Relaxed surfaces of Sr7GeN6 (Pbcn)

Miller indices refer to the conventional cell with roughly a = 11.5 Å, b = 6.6 Å, c = 13.8 Å. A slab's termination, or an adsorbate's site, needn't be the most stable one. Unless it was free, the lattice is the bulk crystal's, which may come from another functional.

A (101) slab (8 Ge, 48 N and 56 Sr atoms), relaxed in r2SCAN:
112
Lattice="6.5654 0 0 0 18.0238 0 0 0 32.8299" pbc="T T F"
Sr 3.164 0.748 7.976
Sr 0.028 9.775 8.14
Sr 5.653 4.418 8.268
Sr 1.938 13.761 8.566
N 4.754 16.815 8.576
Sr 5.387 14.174 8.692
N 3.873 2.895 9.004
Sr 2.493 5.075 8.984
N 4.647 6.461 9.025
N 2.027 8.591 8.982
N 0.519 11.951 9.044
N 1.116 0.209 9.713
Ge 3.581 7.834 9.815
Ge 6.194 16.962 9.807
Sr 0.255 7.329 10.241
Sr 2.648 10.783 10.222
N 0.448 15.278 10.238
N 3.664 13.421 10.253
Sr 2.926 16.498 10.328
Sr 5.734 1.822 10.385
N 0.522 4.179 10.389
N 4.841 9.218 10.429
Sr 2.299 2.249 11.052
Sr 5.81 11.464 11.105
N 2.777 6.874 11.297
N 5.139 17.521 11.393
Sr 4.845 5.11 11.509
Sr 1.678 13.678 11.88
Sr 4.935 14.792 12.113
Sr 1.51 5.194 12.576
N 1.644 11.119 12.655
Sr 0.718 17.235 12.716
Sr 4.23 8.257 12.85
N 3.858 3.425 12.958
Sr 1.004 8.652 13.299
N 2.696 15.544 13.314
N 5.98 6.544 13.387
N 1.653 1.335 13.496
Sr 4.029 17.846 13.535
N 5.941 13.058 13.585
Ge 0.507 11.626 14.149
Sr 3.725 11.565 14.227
Sr 6.096 2.631 14.259
Ge 2.767 2.65 14.282
N 6 10.174 14.744
Sr 3.97 5.533 14.913
N 2.68 7.81 14.976
Sr 0.993 14.673 15.037
N 5.966 16.749 14.974
N 1.66 4.028 15.054
Sr 4.249 14.997 15.461
N 3.88 1.86 15.626
N 1.615 12.183 15.63
Sr 0.68 6.198 15.7
Sr 1.555 18.009 15.886
Sr 4.856 8.505 16.265
Sr 1.71 9.519 16.565
Sr 5.011 0.015 16.944
Sr 5.885 11.826 17.13
N 4.951 5.841 17.2
N 2.685 16.164 17.204
Sr 2.316 3.026 17.368
Sr 5.573 3.35 17.793
N 4.906 13.996 17.775
N 0.599 1.275 17.856
N 3.886 10.214 17.854
Sr 2.595 12.491 17.917
N 0.565 7.849 18.086
Ge 3.799 15.373 18.547
Sr 2.841 6.459 18.603
Sr 0.469 15.393 18.571
Ge 6.058 6.398 18.681
N 0.624 4.966 19.245
Sr 2.536 0.177 19.295
N 4.913 16.689 19.334
N 0.585 11.48 19.443
N 3.87 2.48 19.516
Sr 5.562 9.372 19.531
N 2.707 14.599 19.872
Sr 2.336 9.767 19.98
Sr 5.847 0.789 20.114
N 4.922 6.905 20.175
Sr 5.055 12.83 20.254
Sr 1.63 3.231 20.717
Sr 4.887 4.345 20.95
Sr 1.72 12.914 21.321
N 1.427 0.503 21.437
N 3.789 11.15 21.533
Sr 0.756 6.56 21.725
Sr 4.266 15.774 21.778
N 1.725 8.805 22.401
N 6.044 13.845 22.441
Sr 0.831 16.202 22.445
Sr 3.639 1.526 22.502
N 6.118 2.746 22.592
N 2.901 4.603 22.577
Sr 3.917 7.24 22.608
Sr 6.31 10.694 22.589
Ge 0.372 1.062 23.023
Ge 2.984 10.19 23.015
N 5.449 17.815 23.117
N 6.046 6.073 23.786
N 4.539 9.433 23.847
N 1.919 11.563 23.805
Sr 4.072 12.949 23.846
N 2.692 15.129 23.826
Sr 1.178 3.849 24.138
N 1.812 1.209 24.254
Sr 4.627 4.263 24.264
Sr 0.913 13.606 24.562
Sr 6.537 8.249 24.69
Sr 3.402 17.276 24.854

A (113) slab (12 Ge, 72 N and 84 Sr atoms), relaxed in r2SCAN with the first 73 atoms held:
168
Lattice="13.2903 0 0 -3.5604 22.0136 0 0 0 27.0406" pbc="T T F"
Sr 6.313 18.184 11.287
Sr 12.5 1.581 11.385
N 11.864 4.144 11.542
N 7.506 0.742 11.684
Sr 2.091 3.377 11.743
Sr 6.869 14.265 11.839
Sr 3.287 20.118 11.931
Sr 9.932 20.118 11.931
N 1.762 0.344 12.006
Sr 4.354 0.767 11.987
Sr 9.506 3.036 12.018
Sr 0.015 6.113 12.146
N 9.453 7.962 12.133
Sr 0.994 13.925 12.114
N -1.521 14.363 12.091
N 4.606 3.262 12.167
Sr -0.948 16.943 12.235
N 0.98 18.905 12.185
Ge 4.63 8.512 12.415
Ge 11.275 8.512 12.415
Sr 3.158 11.332 12.399
N 11.37 10.379 12.791
N 4.511 13.567 12.821
Sr 4.196 16.183 12.903
Sr 6.413 21.774 12.855
N 5.348 6.839 13.04
N 2.807 8.672 13.012
N 7.348 16.474 12.991
N 5.626 9.981 13.113
N 10.166 17.782 13.092
N 7.626 19.615 13.064
Sr 6.56 4.68 13.249
Sr 8.778 10.271 13.201
N 8.462 12.888 13.283
N 1.603 16.076 13.313
Sr 9.815 15.122 13.705
Ge 1.698 17.943 13.689
Ge 8.344 17.943 13.689
N 11.928 1.179 13.937
N 11.993 7.55 13.919
Sr 0.631 9.512 13.869
N 1.204 12.091 14.013
Sr -1.311 12.53 13.99
N 3.521 18.492 13.971
Sr -0.332 20.341 13.958
Sr 7.028 1.404 14.086
Sr 12.179 3.673 14.117
N 1.482 4.096 14.098
Sr 3.041 6.336 14.173
Sr 9.686 6.336 14.173
Sr 6.104 12.189 14.265
Sr 1.153 1.064 14.361
N 9.028 3.698 14.42
N 4.67 0.297 14.562
Sr 4.033 2.86 14.719
Sr 6.66 8.27 14.817
Sr 3.07 13.743 14.874
Sr 5.697 19.154 14.972
N 5.06 21.717 15.129
N 0.702 18.315 15.271
Sr 8.577 20.95 15.33
Sr 3.626 9.825 15.426
Sr 0.044 15.677 15.518
Sr 6.689 15.677 15.518
N 8.248 17.917 15.593
Sr -2.45 18.34 15.574
Sr 2.702 20.609 15.605
Sr 10.062 1.672 15.733
N 6.209 3.521 15.72
Sr 11.041 9.484 15.701
N 8.526 9.922 15.678
N -2.263 14.464 15.772
N -2.198 20.835 15.754
Sr 0.303 0.712 7.621
Sr 2.122 21.538 8.228
Sr 9.67 2.178 8.305
Sr 10.224 18.659 8.349
Sr 3.275 2.556 8.597
N 7.679 0.999 8.683
Sr 6.733 15.807 8.731
Sr 4.391 18.677 8.651
N 2.156 19.281 9.034
Sr 10.612 10.162 9.126
Sr 0.138 4.431 9.318
N -0.942 12.026 9.297
Ge 0.793 12.682 9.347
Ge 7.875 12.873 9.276
N 7.959 18.076 9.315
Sr 7.512 20.615 9.303
N 6.099 13.169 9.369
Sr -1.391 14.832 9.376
N -2.975 21.082 9.417
N 3.588 0.347 9.454
N 1.111 2.107 9.47
N 1.134 14.461 9.498
N 8.521 11.215 9.668
N 8.795 14.386 9.73
N -1.636 17.409 9.82
Sr 3.829 13.913 9.947
Sr -0.081 19.559 10.009
Ge 1.81 0.355 10.134
Sr 1.908 16.925 10.079
Ge 8.498 0.182 10.185
N 4.528 16.522 10.163
N 10.286 0.963 10.328
Sr 6.61 2.703 10.346
Sr 2.353 8.174 10.33
N 2.015 11.696 10.277
N 5.256 20.351 10.299
Sr 6.014 10.682 10.362
N 2.018 5.541 10.462
N 4.811 8.349 10.535
Sr 10.273 6.088 10.597
Sr 4.492 5.667 10.836
N -1.056 8.099 10.791
Sr 9.389 16.62 10.803
N 7.919 4.827 10.984
Sr -0.111 10.479 11.037
Sr 7.262 7.351 11.176
Sr 10.129 12.687 11.298
Ge 1.347 4.041 15.979
Ge 8.014 4.139 15.952
N 7.805 6.038 15.96
Sr 9.107 12.405 16.038
Sr -0.23 6.863 16.133
N 1.338 8.982 16.244
N 4.221 12.04 16.424
Sr 3.191 17.343 16.381
N -1.586 11.742 16.479
N 4.347 15.199 16.52
N -0.453 4.022 16.612
N 2.126 2.376 16.666
N 2.461 5.433 16.731
Sr 0.881 11.543 16.715
N 6.896 13.242 16.702
Sr 3.481 0.197 16.806
N 5.059 8.343 16.849
Sr 5.567 5.812 16.905
N 10.783 7.134 16.952
Ge -1.541 13.453 17.22
Ge 5.096 13.547 17.209
N 8.747 3.148 17.393
Sr 8.642 7.927 17.408
Sr 9.596 16.034 17.403
Sr -0.212 1.657 17.544
Sr 6.046 10.68 17.531
N 0.233 14.079 17.578
N 4.989 18.941 17.577
Sr 6.61 1.95 17.693
Sr 10.667 4.829 17.699
Sr 0.307 18.697 17.715
Sr 5.58 21.341 17.704
N 8.149 21.431 17.692
Sr 2.736 7.761 17.768
Sr 7.443 18.531 17.924
N 2.091 21.298 17.928
N -2.013 17.861 18.043
Sr -2.909 20.26 18.225
Sr 2.724 3.826 18.488
N 10.523 14.019 18.526
Sr 2.417 14.613 18.542
N 7.378 16.182 18.454
N 2.054 17.157 18.641
Sr 5.062 16.319 18.895
N 4.988 13.778 19.05
Sr 7.613 13.894 19.075
Sr -0.938 15.754 19.191
Sr 3.124 19.394 19.229
